Relaxed surfaces of SrIn2As2 (P63/mmc)

Miller indices refer to the conventional cell with roughly a = 4.3 Å, c = 18.2 Å. A slab's termination, or an adsorbate's site, needn't be the most stable one. Unless it was free, the lattice is the bulk crystal's, which may come from another functional.

A (10-10) slab (12 As, 12 In and 6 Sr atoms), relaxed in r2SCAN+rVV10:
30
Lattice="4.2293 0 0 0 18.1304 0 0 0 27.6091" pbc="T T F"
In 2.115 3.153 8.381
In 2.115 5.912 8.381
As 0 1.689 8.774
As 0 7.376 8.774
Sr 2.115 9.316 10.214
Sr 2.115 17.879 10.214
In 0 3.107 11.292
In 0 5.958 11.292
As 0 11.078 11.395
As 0 16.117 11.395
As 2.115 1.975 12.475
As 2.115 7.09 12.475
In 2.115 12.2 12.589
In 2.115 14.996 12.589
Sr 0 0 13.805
Sr 0 9.065 13.805
In 2.115 3.135 15.02
In 2.115 5.93 15.02
As 2.115 11.04 15.134
As 2.115 16.155 15.134
As 0 2.013 16.214
As 0 7.052 16.214
In 0 12.172 16.317
In 0 15.023 16.317
Sr 2.115 0.251 17.395
Sr 2.115 8.814 17.395
As 0 10.754 18.835
As 0 16.441 18.835
In 2.115 12.218 19.228
In 2.115 14.977 19.228

A (10-11) slab (24 As, 24 In and 12 Sr atoms), relaxed in r2SCAN+rVV10 with the first 24 atoms held:
60
Lattice="8.4587 0 0 2.1147 18.4967 0 0 0 27.7336" pbc="T T F"
In 4.229 4.838 11.841
In 8.459 4.838 11.841
As 2.115 0.723 12.255
As 6.344 0.723 12.255
As 4.229 9.85 12.853
As 8.459 9.85 12.853
Sr 2.115 17.046 13.061
Sr 6.344 17.046 13.061
As 2.115 5.745 13.27
As 6.344 5.745 13.27
As 4.229 14.873 13.868
As 8.459 14.873 13.868
In 2.115 10.757 14.282
In 6.344 10.757 14.282
In 2.115 13.482 14.833
In 6.344 13.482 14.833
In 2.115 1.388 14.88
In 6.344 1.388 14.88
Sr 4.229 7.435 14.856
Sr 8.459 7.435 14.856
In 2.115 4.113 15.431
In 6.344 4.113 15.431
As 2.115 18.494 15.845
As 6.344 18.494 15.845
In 2.115 5.855 8.046
In 6.339 2.775 8.365
As 4.192 1.336 8.549
As 8.497 1.35 8.547
In 2.12 3.066 8.591
In 6.343 5.477 8.848
Sr 4.216 17.72 9.463
Sr 8.472 17.736 9.47
As 4.198 6.635 9.68
As 8.489 6.634 9.679
As 6.345 15.668 10.135
As 2.114 15.668 10.18
In 3.563 11.752 11.143
In 9.129 11.752 11.143
In 4.275 14.443 11.155
In 8.413 14.442 11.156
In 4.234 2.067 11.277
In 8.454 2.068 11.276
Sr 2.114 8.158 11.271
Sr 6.344 8.156 11.28
As 6.344 9.076 16.323
As 2.114 9.135 16.552
Sr 4.227 16.487 16.635
Sr 8.461 16.488 16.636
As 4.185 5.009 16.841
As 8.503 5.01 16.841
As 2.114 14.215 17.481
As 6.344 14.271 17.485
In 4.253 12.659 17.774
In 8.435 12.659 17.774
In 4.384 9.86 17.949
In 8.303 9.859 17.95
Sr 6.344 6.391 18.292
Sr 2.115 6.606 18.376
As 5.139 8.607 20.175
As 7.546 8.607 20.176

A (20-21) slab (24 As, 24 In and 12 Sr atoms), relaxed in r2SCAN+rVV10 with the first 27 atoms held:
60
Lattice="4.2293 0 0 2.1147 36.4453 0 0 0 28.7377" pbc="T T F"
In 4.229 32.705 11.927
As 4.229 10.489 12.137
As 2.115 1.347 12.441
Sr 2.115 26.69 12.547
As 4.229 15.587 12.652
As 2.115 6.445 12.956
In 4.229 20.674 13.166
In 4.229 23.44 13.446
In 2.115 11.532 13.47
Sr 2.115 35.709 13.458
In 2.115 14.298 13.749
As 4.229 28.528 13.96
As 2.115 19.386 14.263
Sr 4.229 8.283 14.369
As 4.229 33.626 14.474
As 2.115 24.484 14.778
In 2.115 2.268 14.988
In 2.115 5.034 15.268
Sr 4.229 17.302 15.28
In 2.115 29.571 15.292
In 2.115 32.337 15.571
As 2.115 10.121 15.782
As 4.229 0.979 16.085
Sr 4.229 26.322 16.191
As 2.115 15.219 16.297
As 4.229 6.077 16.6
In 2.115 20.306 16.81
In 2.115 2.927 8.439
As 4.229 1.442 8.708
In 2.115 5.661 8.717
Sr 4.229 27.038 9.071
As 4.229 7.067 9.265
In 2.115 24.195 9.49
Sr 4.229 35.821 9.899
In 2.115 21.381 10.119
As 2.115 28.832 10.233
As 4.229 19.772 10.574
Sr 2.115 8.861 10.836
As 2.115 33.936 10.841
As 4.229 24.827 11.152
In 4.229 2.596 11.355
In 4.229 29.913 11.504
In 4.229 5.435 11.644
Sr 2.115 17.6 11.648
Sr 4.229 35.579 17.022
In 4.229 11.137 17.092
In 2.115 23.219 17.178
In 4.229 13.977 17.381
As 2.115 28.033 17.706
Sr 2.115 7.709 17.9
As 4.229 19.113 17.905
As 2.115 33.557 18.203
In 4.229 29.397 18.31
As 4.229 23.986 18.428
In 4.229 32.115 18.603
Sr 2.115 17.21 18.866
As 4.229 9.507 19.475
In 2.115 10.915 20.019
As 4.229 15.135 20.025
In 2.115 13.651 20.297

A (0001) slab (8 As, 8 In and 4 Sr atoms), relaxed in r2SCAN+rVV10:
20
Lattice="4.2293 0 0 0 7.3254 0 0 0 30.7503" pbc="T T F"
In 4.218 5.086 7.062
In 2.104 1.149 8.26
As 4.218 2.598 8.696
As 2.104 6.021 8.866
Sr 2.104 3.708 10.838
Sr 4.218 7.25 10.865
As 2.104 1.227 12.799
As 4.218 4.86 12.847
In 4.218 2.414 13.998
In 2.104 6.117 13.989
In 4.218 2.412 16.775
In 2.104 6.115 16.777
As 4.218 4.859 17.921
As 2.104 1.226 17.972
Sr 2.104 3.708 19.931
Sr 4.218 7.248 19.904
As 2.104 6.021 21.903
As 4.218 2.598 22.072
In 2.104 1.149 22.509
In 4.218 5.086 23.707
